Relaxed structures: P4/nmm PbClF(001) on Fm-3m BaS(100)

5 cells of PbClF(001) on 4 of BaS(100), with [2-10] along [011]; the film is strained by −1.2% and −1.2% in the plane and +1.7% along its normal. The learned potential PET-MAD placed the film on the substrate, for up to three pairs of terminations. DFT then relaxed up to 6 Å on each side of the interface, with the rest of the substrate held and the rest of the film rigid, and the same atoms of each slab alone.

The interface (24 Ba, 30 Cl, 30 F, 30 Pb and 24 S atoms), relaxed in r2SCAN+rVV10:
138
Lattice="9.034 0 0 0 9.034 0 0 0 53.76" pbc="T T F"
S 0.002 0.002 7.325
S 4.519 0.002 7.325
Ba 2.262 2.259 7.319
Ba 6.779 2.259 7.319
S 0.002 4.519 7.325
S 4.519 4.519 7.325
Ba 2.262 6.776 7.319
Ba 6.779 6.776 7.319
Ba 0.004 0.004 10.46
Ba 4.521 0.004 10.46
S 2.26 2.264 10.451
S 6.777 2.264 10.451
Ba 0.004 4.521 10.46
Ba 4.521 4.521 10.46
S 2.26 6.781 10.451
S 6.777 6.781 10.451
S 0 0 13.668
S 4.517 0 13.668
Ba 2.259 2.259 13.668
Ba 6.775 2.259 13.668
S 0 4.517 13.668
S 4.517 4.517 13.668
Ba 2.259 6.775 13.668
Ba 6.775 6.775 13.668
Ba 0 0 16.862
Ba 4.517 0 16.862
S 2.259 2.259 16.862
S 6.775 2.259 16.862
Ba 0 4.517 16.862
Ba 4.517 4.517 16.862
S 2.259 6.775 16.862
S 6.775 6.775 16.862
Ba 6.778 6.775 20.02
S 0.027 0.019 20.091
S 4.5 0.024 20.09
Ba 2.261 2.258 20.061
Ba 6.778 2.258 20.063
S 0.022 4.493 20.09
S 4.496 4.497 20.088
Ba 2.261 6.775 20.063
S 6.781 2.258 23.122
S 2.262 6.774 23.122
S 6.779 6.775 23.071
Ba 8.964 4.549 23.281
Ba 4.555 4.591 23.278
Ba 4.596 9 23.281
Ba 9.006 8.959 23.283
S 2.267 2.258 23.638
Cl 5.001 1.21 26.326
Pb 2.276 2.259 26.345
Cl 8.584 3.304 26.328
Cl 3.326 4.983 26.326
Cl 1.233 8.567 26.328
Cl 6.803 6.774 26.62
Pb 7.746 0.428 27.742
Pb 5.844 4.088 27.738
Pb 0.451 5.824 27.741
Pb 4.11 7.725 27.738
F 0.393 1.304 29.149
F 6.803 2.263 29.09
F 7.687 4.954 29.129
F 4.981 5.885 29.133
F 2.284 6.767 29.09
F 8.617 7.666 29.128
F 5.904 8.59 29.131
F 3.245 0.374 29.152
F 4.166 3.214 29.154
F 1.334 4.147 29.151
Pb 4.942 1.392 30.6
Pb 8.665 3.128 30.599
Pb 3.153 4.912 30.603
Pb 1.416 8.636 30.596
Pb 6.803 6.774 30.753
Cl 7.706 0.451 31.703
Cl 2.285 2.258 31.703
Cl 5.899 4.065 31.703
Cl 0.479 5.872 31.703
Cl 4.092 7.678 31.703
Cl 4.996 1.355 33.869
Cl 8.61 3.162 33.869
Cl 3.189 4.969 33.869
Cl 6.803 6.775 33.869
Cl 1.382 8.582 33.869
Pb 7.704 0.451 34.94
Pb 2.284 2.258 34.94
Pb 5.897 4.065 34.94
Pb 0.477 5.872 34.94
Pb 4.091 7.678 34.94
F 3.185 0.45 36.447
F 0.476 1.354 36.446
F 6.798 2.257 36.447
F 4.09 3.161 36.446
F 1.378 4.064 36.447
F 7.704 4.968 36.446
F 4.991 5.871 36.447
F 2.283 6.774 36.446
F 8.605 7.677 36.447
F 5.897 8.581 36.446
Pb 4.995 1.357 37.949
Pb 8.608 3.164 37.949
Pb 3.188 4.971 37.949
Pb 6.802 6.778 37.949
Pb 1.381 8.585 37.949
Cl 7.706 0.451 39.021
Cl 2.285 2.258 39.021
Cl 5.899 4.065 39.021
Cl 0.479 5.872 39.021
Cl 4.092 7.678 39.021
Cl 4.996 1.355 41.187
Cl 8.61 3.162 41.187
Cl 3.189 4.969 41.187
Cl 6.803 6.775 41.187
Cl 1.382 8.582 41.187
Pb 7.705 0.452 42.28
Pb 2.285 2.259 42.28
Pb 5.899 4.066 42.28
Pb 0.478 5.873 42.28
Pb 4.092 7.68 42.28
F 3.188 0.452 43.786
F 0.479 1.36 43.79
F 6.802 2.259 43.786
F 4.093 3.167 43.79
F 1.381 4.066 43.786
F 7.706 4.974 43.79
F 4.995 5.873 43.786
F 2.286 6.781 43.79
F 8.608 7.68 43.786
F 5.9 8.588 43.79
Pb 4.995 1.36 45.302
Pb 8.608 3.167 45.302
Pb 3.188 4.974 45.302
Pb 6.801 6.78 45.302
Pb 1.381 8.587 45.302
Cl 7.72 0.455 46.426
Cl 2.299 2.262 46.426
Cl 5.913 4.069 46.426
Cl 0.492 5.876 46.426
Cl 4.106 7.683 46.426

The strained slab of P4/nmm PbClF(001) alone (30 Cl, 30 F and 30 Pb atoms), relaxed in r2SCAN+rVV10:
90
Lattice="9.034 0 0 0 9.034 0 0 0 33.6" pbc="T T F"
Cl 5.008 1.357 6.861
Cl 8.625 3.17 6.868
Cl 3.204 4.971 6.868
Cl 6.818 6.781 6.868
Cl 1.401 8.587 6.865
Pb 7.718 0.458 7.971
Pb 2.294 2.262 7.976
Pb 5.911 4.067 7.971
Pb 0.491 5.878 7.976
Pb 4.104 7.679 7.973
F 3.203 0.45 9.47
F 0.486 1.357 9.475
F 6.814 2.26 9.474
F 4.104 3.164 9.472
F 1.392 4.068 9.472
F 7.715 4.969 9.472
F 5.01 5.872 9.472
F 2.299 6.778 9.473
F 8.622 7.686 9.473
F 5.91 8.585 9.472
Pb 5.004 1.356 10.974
Pb 8.62 3.163 10.974
Pb 3.198 4.969 10.972
Pb 6.814 6.776 10.973
Pb 1.393 8.584 10.974
Cl 7.714 0.451 12.051
Cl 2.293 2.257 12.051
Cl 5.907 4.064 12.051
Cl 0.487 5.871 12.051
Cl 4.1 7.678 12.051
Cl 5.004 1.355 14.217
Cl 8.618 3.161 14.217
Cl 3.197 4.968 14.217
Cl 6.811 6.775 14.217
Cl 1.39 8.582 14.217
Pb 7.712 0.451 15.288
Pb 2.292 2.257 15.288
Pb 5.905 4.064 15.288
Pb 0.485 5.871 15.288
Pb 4.099 7.678 15.288
F 3.193 0.45 16.795
F 0.484 1.354 16.794
F 6.806 2.257 16.795
F 4.098 3.16 16.794
F 1.386 4.063 16.795
F 7.712 4.967 16.794
F 4.999 5.87 16.795
F 2.291 6.774 16.794
F 8.613 7.677 16.795
F 5.905 8.581 16.794
Pb 5.003 1.357 18.297
Pb 8.617 3.164 18.297
Pb 3.196 4.971 18.297
Pb 6.81 6.777 18.297
Pb 1.389 8.584 18.297
Cl 7.714 0.451 19.369
Cl 2.293 2.257 19.369
Cl 5.907 4.064 19.369
Cl 0.487 5.871 19.369
Cl 4.1 7.678 19.369
Cl 5.004 1.355 21.535
Cl 8.618 3.161 21.535
Cl 3.197 4.968 21.535
Cl 6.811 6.775 21.535
Cl 1.39 8.582 21.535
Pb 7.713 0.452 22.628
Pb 2.293 2.259 22.628
Pb 5.907 4.066 22.628
Pb 0.486 5.872 22.628
Pb 4.1 7.679 22.628
F 3.196 0.452 24.134
F 0.487 1.36 24.138
F 6.81 2.259 24.134
F 4.101 3.167 24.138
F 1.389 4.066 24.134
F 7.714 4.973 24.138
F 5.003 5.872 24.134
F 2.294 6.78 24.138
F 8.617 7.679 24.134
F 5.908 8.587 24.138
Pb 5.002 1.359 25.65
Pb 8.616 3.166 25.65
Pb 3.196 4.973 25.65
Pb 6.809 6.78 25.65
Pb 1.389 8.587 25.65
Cl 7.728 0.455 26.774
Cl 2.307 2.262 26.774
Cl 5.921 4.068 26.774
Cl 0.5 5.875 26.774
Cl 4.114 7.682 26.774
